Relaxed structures from a DFT study of interstitial H in amorphous In-Ga-Zn oxide (In:Ga:Zn = 1:1:2)

They can include metastable forms and reference structures, such as a clean host or a free molecule. Learned potentials proposed many of the starting structures, and made any amorphous part.

A periodic cell (Ga18HIn18O90Zn36, charge -1), relaxed in r2SCAN:
163
Lattice="12.6079 0 0 0 12.6079 0 0 0 12.6079" pbc="T T T"
O 9.878 0.028 0.088
O 10.896 9.556 0.133
O 1.263 9.927 0.084
Zn 9.226 10.816 0.075
O 3.339 11.943 0.072
O 1.677 6.202 0.214
Zn 5.377 11.9 0.181
O 11.524 6.752 0.343
O 8.139 9.261 0.344
In 9.509 7.507 0.627
Zn 3.21 9.993 0.559
O 7.233 11.93 0.817
O 2.529 3.173 0.857
Zn 11.675 0.353 0.986
In 2.556 0.984 1.018
O 7.793 5.982 1.064
Ga 6.106 6.708 1.112
Ga 12.4 9.705 1.181
Ga 8.489 0.589 1.3
Zn 3.119 6.718 1.43
O 8.041 2.334 1.492
Ga 10.852 3.833 1.462
O 4.672 5.647 1.647
Ga 0.298 6.444 1.577
Zn 6.845 10.106 1.595
O 12.551 4.585 1.668
O 4.569 1.343 1.754
O 11.467 2.11 1.794
In 4.642 3.53 1.796
O 3.181 8.606 1.911
O 12.17 11.328 2.026
O 6.062 8.217 2.194
O 12.566 8.343 2.402
O 9.503 7.934 2.625
In 1.107 3.203 2.728
Zn 7.966 4.985 2.725
O 9.514 0.182 2.782
O 1.451 1.131 2.8
O 9.799 4.5 2.761
O 4.99 10.913 2.815
O 1.737 6.399 2.906
Ga 4.972 0.165 3.192
O 6.265 3.857 3.244
Ga 4.561 9.06 3.183
Zn 7.377 2.246 3.371
Zn 1.752 8.361 3.433
O 3.094 3.594 3.536
O 7.646 10.278 3.481
In 10.628 1.73 3.734
O 6.665 0.515 3.756
In 7.672 8.201 3.763
Ga 10.863 8.215 3.808
Ga 12.207 11.225 3.865
Zn 8.345 12.001 4.045
O 12.112 3.328 4.185
Zn 2.724 5.395 4.22
Zn 10.868 4.916 4.258
O 7.536 6.141 4.306
O 11.653 6.654 4.339
H 3.341 9.105 4.266
Ga 1.816 0.382 4.5
O 3.695 0.55 4.477
O 1.359 11.206 4.512
O 11.822 0.24 4.619
O 8.865 2.456 4.567
O 11.178 9.877 4.561
O 5.74 8.741 4.741
Zn 6.142 10.669 4.714
In 5.895 4.926 5.042
Zn 3.62 2.397 5.14
O 4.259 6.206 5.089
O 9.274 8.192 5.27
O 1.397 8.395 5.312
O 1.69 1.817 5.794
O 1.441 4.96 5.798
In 0.386 6.767 5.914
O 8.973 11.803 5.879
In 0.121 3.191 6.14
O 10.156 4.821 6.082
In 8.755 6.38 6.109
Zn 9.809 9.959 6.06
Zn 1.891 10.08 6.125
O 4.63 3.654 6.208
O 5.831 11.684 6.221
In 4.554 7.907 6.338
Zn 10.763 12.603 6.25
O 10.878 1.929 6.519
In 8.894 3.078 6.518
O 7.285 4.819 6.702
Zn 3.188 4.938 6.927
O 3.769 9.779 6.883
Zn 7.417 12.582 6.931
Ga 4.232 11.842 7.114
O 2.217 11.903 7.243
O 4.188 1.116 7.319
O 7.389 1.858 7.411
O 6.471 7.729 7.357
Zn 5.543 2.451 7.548
O 3.176 6.786 7.621
O 11.779 6.884 7.582
O 11.157 11.269 7.62
In 2.254 1.443 7.941
O 9.282 9.408 7.911
O 12.256 3.744 8.078
Zn 10.748 5.087 8.088
Zn 7.275 9.319 8.073
O 1.196 9.49 8.13
O 2.531 3.669 8.327
O 9.027 6.445 8.284
O 7.604 11.278 8.434
In 6.914 5.966 8.46
In 11.031 1.917 8.626
O 9.477 3.446 8.552
Zn 10.296 7.926 8.558
In 0.421 11.446 8.588
Zn 0.506 7.834 8.7
Ga 9.51 11.201 8.749
O 0.376 0.978 8.795
In 3.127 9.841 8.935
O 4.552 11.391 8.945
O 9.674 0.396 9.168
Zn 0.977 4.503 9.22
Zn 7.777 2.909 9.343
O 5.642 2.896 9.504
O 5.159 5.753 9.457
In 3.239 6.481 9.706
Zn 3.763 3.23 9.836
O 1.138 6.361 9.841
Zn 6.304 11.45 9.805
O 11.637 8.281 9.992
O 6.513 9.336 10.055
O 2.155 11.347 10.128
O 2.714 1.611 10.201
O 11.052 5.29 10.164
O 7.475 4.892 10.307
O 3.656 8.425 10.357
Zn 3.704 12.565 10.434
Zn 9.172 5.718 10.454
O 9.458 10.422 10.514
O 12.187 11.203 10.58
Zn 0.757 1.651 10.746
O 11.292 2.047 10.754
Ga 11.144 9.756 10.925
Zn 9.584 0.927 11.009
Zn 8.129 8.962 10.981
O 5.581 0.149 11.052
O 8.048 2.121 11.123
O 3.468 4.762 11.087
Ga 5.695 5.084 11.124
Zn 12.149 6.705 11.136
Zn 6.084 1.975 11.235
O 0.657 3.754 11.168
Ga 11.339 3.805 11.193
O 9.22 7.439 11.182
Ga 5.274 8.621 11.245
Ga 1.124 11.417 11.632
O 5.661 6.9 11.912
Ga 2.018 4.487 12.232
O 0.77 0.491 12.409
O 5.882 3.68 12.388
O 10.021 4.067 12.458
Zn 8.032 3.507 12.555
O 5.093 9.866 12.562

A periodic cell (Ga18HIn18O90Zn36, charge -1), relaxed in HSE06:
163
Lattice="12.6079 0 0 0 12.6079 0 0 0 12.6079" pbc="T T T"
O 9.87 0.035 0.09
O 10.934 9.56 0.115
O 1.274 9.943 0.096
Zn 9.297 10.807 0.09
O 3.338 11.958 0.108
O 1.67 6.186 0.222
Zn 5.372 11.881 0.161
O 11.514 6.743 0.352
O 8.176 9.285 0.366
In 9.5 7.493 0.644
Zn 3.214 9.999 0.575
O 7.202 11.939 0.849
O 2.527 3.175 0.852
Zn 11.681 0.356 0.988
In 2.56 1 1.028
O 7.786 6.014 1.086
Ga 6.099 6.723 1.116
Ga 12.414 9.708 1.185
Ga 8.478 0.578 1.301
Zn 3.107 6.718 1.434
O 8.031 2.319 1.488
Ga 10.848 3.828 1.468
O 4.671 5.651 1.639
Ga 0.294 6.436 1.574
Zn 6.882 10.116 1.619
O 12.543 4.58 1.687
O 4.555 1.378 1.781
O 11.454 2.107 1.806
In 4.638 3.545 1.801
O 3.19 8.606 1.922
O 12.163 11.323 2.033
O 6.065 8.231 2.197
O 12.561 8.342 2.396
O 9.491 7.944 2.629
In 1.099 3.204 2.729
Zn 7.963 5.003 2.732
O 9.499 0.181 2.781
O 1.453 1.143 2.8
O 9.792 4.503 2.754
O 1.728 6.403 2.906
O 4.979 10.923 2.854
Ga 4.972 0.18 3.195
Ga 4.561 9.062 3.187
O 6.257 3.86 3.252
Zn 7.383 2.249 3.371
Zn 1.744 8.356 3.437
O 3.069 3.612 3.522
O 7.64 10.271 3.511
In 10.625 1.716 3.729
O 6.657 0.525 3.772
In 7.662 8.2 3.774
Ga 10.854 8.213 3.803
Ga 12.197 11.223 3.87
Zn 8.333 12.006 4.049
O 12.113 3.317 4.192
Zn 2.72 5.41 4.224
Zn 10.866 4.901 4.254
O 7.521 6.148 4.314
O 11.631 6.652 4.339
H 3.34 9.1 4.285
Ga 1.822 0.383 4.495
O 3.689 0.566 4.471
O 1.343 11.219 4.524
O 11.796 0.232 4.614
O 8.882 2.457 4.563
O 11.169 9.869 4.554
O 5.731 8.729 4.744
Zn 6.106 10.664 4.717
In 5.889 4.927 5.043
Zn 3.598 2.417 5.112
O 4.263 6.201 5.102
O 9.255 8.176 5.274
O 1.368 8.39 5.316
O 1.684 1.812 5.797
O 1.428 4.968 5.794
In 0.368 6.761 5.894
O 8.974 11.802 5.881
Zn 9.783 9.954 6.039
In 0.125 3.182 6.136
O 10.134 4.819 6.073
In 8.743 6.368 6.104
Zn 1.895 10.068 6.129
O 4.627 3.646 6.189
O 5.818 11.678 6.232
In 4.556 7.902 6.346
Zn 10.765 12.597 6.259
O 10.887 1.925 6.525
In 8.909 3.062 6.51
O 7.27 4.832 6.698
Zn 3.183 4.934 6.923
O 3.763 9.76 6.895
Zn 7.414 12.572 6.934
Ga 4.229 11.838 7.132
O 2.224 11.897 7.257
O 4.185 1.103 7.354
O 7.395 1.863 7.387
O 6.455 7.734 7.377
Zn 5.543 2.442 7.53
O 3.201 6.772 7.627
O 11.792 6.882 7.569
O 11.176 11.277 7.636
In 2.257 1.444 7.939
O 9.289 9.417 7.901
O 12.26 3.742 8.061
Zn 10.747 5.076 8.073
Zn 7.288 9.315 8.093
O 1.2 9.495 8.152
O 2.524 3.661 8.316
O 9.018 6.453 8.272
In 6.899 5.968 8.446
O 7.617 11.281 8.445
O 9.485 3.437 8.531
Zn 10.309 7.929 8.515
In 11.041 1.915 8.619
In 0.436 11.451 8.593
Zn 0.506 7.83 8.705
Ga 9.524 11.203 8.745
O 0.386 0.978 8.787
In 3.123 9.84 8.938
O 4.556 11.368 8.948
O 9.692 0.397 9.159
Zn 0.975 4.503 9.216
Zn 7.781 2.918 9.324
O 5.644 2.9 9.485
O 5.167 5.757 9.472
In 3.246 6.476 9.702
Zn 3.764 3.241 9.824
O 1.15 6.361 9.838
Zn 6.304 11.435 9.806
O 11.627 8.271 9.983
O 6.537 9.33 10.074
O 2.175 11.345 10.141
O 2.719 1.615 10.188
O 11.048 5.283 10.159
O 7.483 4.904 10.277
O 3.672 8.414 10.331
Zn 9.172 5.751 10.418
Zn 3.713 12.575 10.411
O 9.488 10.423 10.507
O 12.221 11.189 10.576
Zn 0.764 1.653 10.742
O 11.295 2.051 10.735
Ga 11.169 9.754 10.91
O 5.58 0.149 11.047
Zn 9.592 0.929 10.999
Zn 8.155 8.984 11.01
O 8.049 2.116 11.099
O 3.449 4.764 11.072
Ga 5.728 5.097 11.122
Zn 12.129 6.703 11.133
Zn 6.088 1.979 11.205
O 0.647 3.755 11.168
Ga 11.334 3.801 11.186
O 9.209 7.435 11.215
Ga 5.275 8.617 11.235
Ga 1.146 11.424 11.639
O 5.67 6.906 11.916
Ga 2.015 4.483 12.222
O 0.779 0.494 12.41
O 5.892 3.693 12.372
Zn 8.041 3.469 12.544
O 10.032 4.04 12.461
O 5.078 9.862 12.543

A periodic cell (Ga18HIn18O90Zn36, charge -1), relaxed in r2SCAN:
163
Lattice="12.6079 0 0 0 12.6079 0 0 0 12.6079" pbc="T T T"
Zn 7.729 3.641 0.029
O 9.884 0.102 0.144
O 10.961 9.625 0.23
O 5.138 9.835 0.174
O 3.291 11.947 0.181
Zn 5.346 11.972 0.249
O 1.633 6.013 0.311
O 11.578 6.925 0.29
O 8.138 9.314 0.336
O 1.498 9.958 0.438
O 12.141 4.071 0.641
In 9.691 7.837 0.65
O 2.464 3.215 0.84
O 7.269 12.007 0.765
Zn 11.724 0.321 0.942
O 7.677 5.588 0.912
In 2.58 1.073 1.049
Ga 6.124 6.513 0.969
Ga 12.591 5.798 1.231
Ga 10.244 3.45 1.341
Ga 12.483 9.786 1.274
Zn 3.469 10.228 1.322
Ga 8.519 0.61 1.404
O 8.418 2.469 1.544
Zn 2.894 6.774 1.471
Zn 6.709 10.028 1.505
O 4.578 1.523 1.687
O 4.543 5.797 1.679
O 11.313 2.004 1.889
In 4.497 3.664 1.891
O 12.145 11.392 2.111
O 6.237 7.881 2.224
In 0.649 3.098 2.45
O 3.344 8.511 2.386
O 9.978 4.763 2.573
O 12.55 8.538 2.627
Zn 8.116 5.145 2.742
O 9.554 8.035 2.679
O 4.696 11.233 2.651
O 1.387 1.171 2.775
O 9.416 0.101 2.916
O 0.391 5.18 2.889
Ga 4.907 0.401 3.162
O 6.252 3.954 3.198
H 2.219 6.673 3.171
Zn 7.383 2.39 3.385
Ga 4.753 7.703 3.368
O 7.344 10.31 3.359
O 3.043 3.651 3.51
Zn 1.67 8.371 3.481
O 6.653 0.657 3.612
In 7.718 8.323 3.821
Ga 10.997 8.352 3.771
In 10.543 1.601 3.882
Ga 12.225 11.244 3.942
Zn 2.201 5.278 3.994
Zn 11.165 4.98 4.063
Zn 8.118 11.939 4.083
O 11.988 3.153 4.197
O 7.651 6.217 4.288
Zn 5.598 10.668 4.377
Ga 1.753 0.502 4.509
O 3.637 0.732 4.468
O 8.877 2.657 4.516
O 1.411 11.268 4.523
O 4.414 6.419 4.713
O 11.36 6.835 4.722
O 5.515 8.765 4.689
O 11.194 9.929 4.714
O 11.86 0.228 4.753
In 5.981 4.998 5.025
Zn 3.531 2.572 5.115
O 1.59 8.414 5.352
O 9.032 8.357 5.422
O 1.604 1.928 5.813
O 1.337 5.046 5.765
O 8.953 11.818 5.858
In 9.106 6.365 5.95
In 0.388 6.905 6.029
O 5.748 11.693 5.993
O 10.357 4.711 6.059
Zn 9.755 10.002 6.149
In 12.536 3.26 6.152
O 4.618 3.83 6.164
Zn 1.887 10.193 6.166
In 4.548 7.946 6.413
Zn 10.758 12.573 6.365
In 8.892 3.113 6.531
O 10.792 1.89 6.622
O 7.384 4.89 6.642
Zn 3.092 4.931 6.837
Zn 7.333 12.568 6.814
O 3.76 9.826 6.853
Ga 4.248 11.988 7.022
O 7.339 1.849 7.214
O 4.177 1.255 7.272
O 2.26 11.984 7.273
Zn 5.577 2.55 7.48
O 3.142 6.776 7.482
O 6.385 7.865 7.473
O 11.845 6.966 7.712
O 11.167 11.329 7.795
In 2.204 1.521 7.886
O 9.276 9.486 8.036
O 12.199 3.781 8.116
O 9.139 6.491 8.129
Zn 7.277 9.422 8.067
O 1.232 9.602 8.153
O 2.492 3.732 8.26
Zn 10.668 5.098 8.26
In 7.069 6.068 8.4
O 7.596 11.37 8.412
O 9.413 3.46 8.593
Zn 10.294 7.975 8.614
In 11.009 1.974 8.743
O 0.369 1.011 8.846
Zn 0.534 7.98 8.787
Ga 9.493 11.289 8.844
In 0.449 11.5 8.767
O 4.645 11.506 8.829
In 3.211 9.957 8.902
Zn 0.95 4.609 9.165
O 9.663 0.461 9.332
O 5.207 5.794 9.276
O 5.665 2.965 9.472
Zn 7.762 3.076 9.484
In 3.31 6.559 9.583
Zn 3.764 3.295 9.697
O 1.214 6.465 9.842
Zn 6.341 11.523 9.829
O 11.627 8.414 10.038
O 2.764 1.67 10.123
Zn 3.77 0.065 10.245
O 6.519 9.472 10.18
O 2.29 11.371 10.197
O 7.479 5.016 10.283
O 11.104 5.271 10.31
O 3.729 8.492 10.286
O 9.481 10.471 10.604
Zn 0.797 1.642 10.763
O 12.428 11.18 10.81
O 11.33 2.108 10.876
O 0.852 3.72 10.944
O 3.546 4.851 10.978
Ga 5.648 5.1 10.966
Zn 9.201 5.533 11.015
Zn 12.112 6.785 11.034
Zn 8.151 8.909 10.957
Ga 11.201 9.887 11.027
O 5.532 0.15 11.091
Zn 9.54 1.145 11.134
Zn 5.958 2.004 11.228
O 7.897 2.165 11.219
O 9.238 7.412 11.265
Ga 5.254 8.707 11.326
Ga 11.53 3.843 11.451
O 5.639 6.923 11.839
Ga 1.484 11.392 11.856
Ga 2.123 4.415 12.084
O 5.715 3.739 12.334
O 9.729 4.022 12.257
O 0.844 0.52 12.449
Zn 9.024 10.984 12.58

A periodic cell (Ga18HIn18O90Zn36, charge -1), relaxed in HSE06:
163
Lattice="12.6079 0 0 0 12.6079 0 0 0 12.6079" pbc="T T T"
Zn 7.707 3.629 0.038
O 9.883 0.125 0.136
O 11.006 9.639 0.22
O 5.146 9.84 0.172
O 3.296 11.973 0.192
Zn 5.345 11.972 0.226
O 1.643 6 0.316
O 11.598 6.925 0.296
O 8.176 9.341 0.356
O 1.519 9.985 0.446
O 12.127 4.064 0.628
In 9.748 7.889 0.66
O 2.455 3.211 0.841
O 7.27 12.016 0.76
Zn 11.723 0.327 0.942
O 7.631 5.535 0.927
Ga 6.108 6.494 0.987
In 2.578 1.086 1.054
Ga 12.603 5.778 1.216
Ga 10.228 3.457 1.335
Ga 12.511 9.809 1.279
Zn 3.482 10.229 1.329
Ga 8.517 0.619 1.395
O 8.412 2.468 1.547
Zn 2.898 6.754 1.493
Zn 6.726 10.043 1.5
O 4.566 1.533 1.702
O 4.534 5.761 1.67
O 11.303 2.015 1.892
In 4.485 3.655 1.921
O 12.151 11.405 2.117
O 6.231 7.859 2.238
In 0.608 3.082 2.44
O 3.349 8.499 2.405
O 9.97 4.754 2.574
O 12.566 8.566 2.626
Zn 8.108 5.128 2.75
O 9.571 8.035 2.678
O 4.695 11.233 2.659
O 1.389 1.187 2.775
O 9.413 0.113 2.901
O 0.397 5.145 2.866
Ga 4.908 0.398 3.157
O 6.237 3.928 3.228
H 2.208 6.669 3.186
Zn 7.38 2.37 3.404
Ga 4.759 7.718 3.394
O 7.347 10.287 3.36
O 3.059 3.65 3.523
Zn 1.674 8.38 3.499
O 6.651 0.637 3.608
In 7.731 8.307 3.804
Ga 11.019 8.347 3.762
In 10.534 1.605 3.873
Ga 12.211 11.251 3.947
Zn 2.161 5.246 3.989
Zn 11.134 4.971 4.08
Zn 8.13 11.922 4.06
O 11.979 3.153 4.212
O 7.627 6.212 4.283
Zn 5.601 10.659 4.379
Ga 1.767 0.503 4.501
O 3.638 0.731 4.457
O 8.888 2.656 4.512
O 1.389 11.286 4.541
O 11.819 0.228 4.745
O 4.432 6.435 4.73
O 11.402 6.829 4.684
O 5.524 8.765 4.709
O 11.183 9.925 4.699
In 5.96 4.996 5.024
Zn 3.534 2.567 5.116
O 9.017 8.327 5.418
O 1.556 8.414 5.367
O 1.601 1.911 5.818
O 1.324 5.044 5.772
O 8.95 11.801 5.845
O 10.302 4.739 6.048
In 9.024 6.352 5.972
In 0.373 6.892 6.018
O 5.73 11.686 5.996
Zn 9.735 9.985 6.124
In 12.552 3.232 6.152
O 4.613 3.829 6.161
Zn 1.883 10.185 6.183
In 4.569 7.948 6.432
Zn 10.744 12.572 6.367
In 8.896 3.104 6.523
O 10.795 1.894 6.628
O 7.352 4.912 6.649
Zn 3.09 4.933 6.841
Zn 7.33 12.551 6.799
O 3.751 9.804 6.872
Ga 4.244 11.983 7.032
O 7.338 1.842 7.132
O 4.174 1.246 7.275
O 2.268 11.98 7.289
Zn 5.588 2.535 7.459
O 3.181 6.77 7.492
O 6.391 7.863 7.493
O 11.854 6.978 7.7
O 11.18 11.349 7.809
In 2.214 1.518 7.889
O 9.292 9.496 8.024
O 12.19 3.789 8.093
O 9.119 6.496 8.138
Zn 7.298 9.417 8.077
Zn 10.648 5.093 8.248
O 1.232 9.616 8.18
O 2.484 3.724 8.251
In 7.052 6.07 8.414
O 7.609 11.369 8.414
O 9.404 3.451 8.574
Zn 10.306 7.976 8.578
In 11.012 1.976 8.733
O 0.379 1.018 8.837
Zn 0.528 7.987 8.791
Ga 9.505 11.295 8.839
In 0.457 11.514 8.771
O 4.644 11.49 8.828
In 3.204 9.96 8.909
Zn 0.944 4.603 9.161
O 9.673 0.466 9.323
O 5.208 5.805 9.303
O 5.677 2.964 9.435
Zn 7.768 3.122 9.507
In 3.312 6.565 9.587
Zn 3.774 3.31 9.681
O 1.225 6.469 9.831
Zn 6.338 11.503 9.82
O 11.616 8.412 10.037
O 2.777 1.677 10.106
Zn 3.777 0.069 10.233
O 6.536 9.458 10.199
O 2.304 11.375 10.205
O 7.477 5.04 10.289
O 11.099 5.27 10.309
O 3.742 8.493 10.277
O 9.501 10.475 10.601
Zn 0.808 1.653 10.754
O 12.452 11.175 10.803
O 11.332 2.121 10.851
O 0.851 3.724 10.946
O 3.536 4.854 10.967
Ga 5.646 5.117 10.985
Zn 9.2 5.544 11.045
Zn 12.106 6.785 11.028
Zn 8.169 8.918 10.99
Ga 11.22 9.893 11.016
O 5.54 0.15 11.075
Zn 9.545 1.164 11.119
Zn 5.963 2.007 11.189
O 7.897 2.172 11.215
O 9.236 7.412 11.323
Ga 5.255 8.704 11.33
Ga 11.523 3.844 11.443
O 5.634 6.927 11.862
Ga 1.503 11.408 11.859
Ga 2.129 4.409 12.083
O 5.7 3.73 12.3
O 9.724 4.013 12.252
O 0.851 0.528 12.446
Zn 9.03 11.012 12.561

A periodic cell (Ga18HIn18O90Zn36, charge -1), relaxed in r2SCAN:
163
Lattice="12.6079 0 0 0 12.6079 0 0 0 12.6079" pbc="T T T"
Zn 9.18 10.933 0.005
O 9.861 0.106 0.101
Zn 7.85 3.678 0.081
O 1.629 6.223 0.081
O 10.945 9.635 0.148
O 5.13 9.848 0.126
Zn 5.301 11.964 0.113
O 3.271 11.943 0.172
O 11.562 6.853 0.264
O 8.166 9.356 0.345
O 1.461 9.977 0.348
In 9.707 7.811 0.615
O 2.476 3.259 0.809
O 7.175 12.018 0.752
Zn 11.706 0.413 0.91
O 7.686 5.571 0.929
In 2.541 1.092 0.976
Ga 6.14 6.517 0.971
Ga 12.459 9.828 1.2
Ga 8.451 0.636 1.306
Zn 2.977 6.802 1.312
Zn 3.453 10.236 1.28
Ga 10.688 3.84 1.431
O 8.096 2.403 1.52
O 12.441 4.54 1.504
Ga 0.244 6.36 1.458
Zn 6.721 10.116 1.49
O 4.547 5.758 1.585
O 4.527 1.507 1.688
O 11.335 2.129 1.778
In 4.571 3.646 1.766
O 12.098 11.424 2.036
O 6.206 7.93 2.172
O 3.26 8.529 2.312
O 12.452 8.453 2.43
In 0.987 3.233 2.646
O 9.493 7.953 2.626
O 9.772 4.69 2.726
O 4.729 11.168 2.658
O 9.377 0.169 2.832
O 1.395 1.184 2.753
Zn 7.904 5.077 2.823
O 1.587 6.367 2.779
Ga 4.879 0.347 3.122
O 6.171 3.985 3.227
Zn 7.34 2.392 3.337
Ga 4.71 7.878 3.297
Zn 1.564 8.303 3.4
O 7.386 10.313 3.372
O 2.969 3.673 3.457
In 10.544 1.709 3.723
O 6.548 0.694 3.801
In 7.697 8.295 3.781
Ga 10.889 8.264 3.783
Ga 12.158 11.268 3.863
Zn 8.123 11.997 4.032
O 12.05 3.354 4.138
Zn 10.86 4.972 4.243
Zn 2.598 5.443 4.187
O 3.609 0.64 4.449
O 7.413 6.229 4.358
O 11.653 6.72 4.393
Zn 5.654 10.687 4.405
Ga 1.754 0.429 4.454
O 8.841 2.579 4.527
O 4.157 6.586 4.52
O 1.329 11.236 4.472
O 11.806 0.285 4.627
O 11.195 9.897 4.611
O 5.555 8.769 4.69
Zn 3.497 2.545 4.981
H 5.814 1.896 5.229
In 5.696 4.874 5.179
O 9.241 8.229 5.258
O 1.587 8.395 5.275
O 5.345 2.644 5.67
O 1.656 1.902 5.762
O 1.39 5.024 5.763
O 8.959 11.764 5.803
In 8.749 6.358 6.045
In 0.408 6.865 5.95
O 5.739 11.666 6.048
In 0.023 3.257 6.104
O 10.173 4.812 6.076
Zn 9.795 9.957 6.079
Zn 1.842 10.15 6.107
Zn 10.723 12.605 6.249
In 4.521 7.915 6.372
O 10.833 1.932 6.525
In 8.848 3.075 6.524
O 7.284 4.788 6.714
Zn 3.23 4.942 6.806
O 3.708 9.791 6.831
Zn 7.375 12.459 6.826
Ga 4.226 11.786 7.085
O 2.209 11.949 7.193
O 7.506 1.693 7.401
O 6.417 7.796 7.382
O 3.124 6.805 7.519
Zn 5.678 2.202 7.642
O 11.773 6.95 7.58
O 11.163 11.338 7.678
O 4.208 0.984 7.755
In 2.203 1.491 7.847
O 9.288 9.443 7.934
O 12.222 3.772 8.063
Zn 10.672 5.122 8.128
Zn 7.272 9.349 8.074
O 1.185 9.547 8.116
O 2.569 3.698 8.197
O 9.028 6.496 8.177
In 6.973 6.009 8.445
O 7.605 11.284 8.421
In 11.004 1.922 8.632
O 9.457 3.457 8.565
Zn 10.264 7.934 8.597
Zn 0.475 7.902 8.694
In 0.442 11.487 8.675
O 0.369 1.008 8.785
Ga 9.512 11.239 8.773
In 3.125 9.833 8.93
O 4.663 11.231 8.864
Zn 1 4.532 9.12
O 9.684 0.411 9.268
O 5.159 5.762 9.344
O 5.693 2.947 9.487
Zn 7.803 3.06 9.454
In 3.257 6.518 9.617
Zn 3.781 3.258 9.725
O 1.158 6.391 9.755
Zn 6.343 11.439 9.835
Zn 3.812 0.118 9.986
O 11.625 8.328 10.002
O 6.511 9.386 10.148
O 2.29 11.415 10.108
O 2.706 1.698 10.178
O 11.022 5.336 10.166
O 7.467 4.978 10.322
O 3.669 8.43 10.353
O 9.51 10.44 10.532
Zn 0.77 1.634 10.727
O 12.429 11.154 10.714
O 11.303 2.079 10.768
Zn 9.18 5.603 10.895
Ga 11.227 9.838 10.937
O 5.533 0.182 10.975
O 3.473 4.803 10.979
Ga 5.633 5.081 11.021
Zn 8.146 8.96 10.98
Zn 9.537 1.076 11.059
O 0.689 3.786 11.058
Zn 12.194 6.72 11.056
O 8.001 2.25 11.232
Ga 11.396 3.842 11.168
Zn 6.056 1.999 11.254
O 9.207 7.44 11.253
Ga 5.236 8.677 11.319
O 5.653 6.906 11.839
Ga 1.489 11.408 11.771
Ga 2.036 4.506 12.12
O 5.721 3.707 12.34
O 0.813 0.517 12.396
O 10.006 4.154 12.365
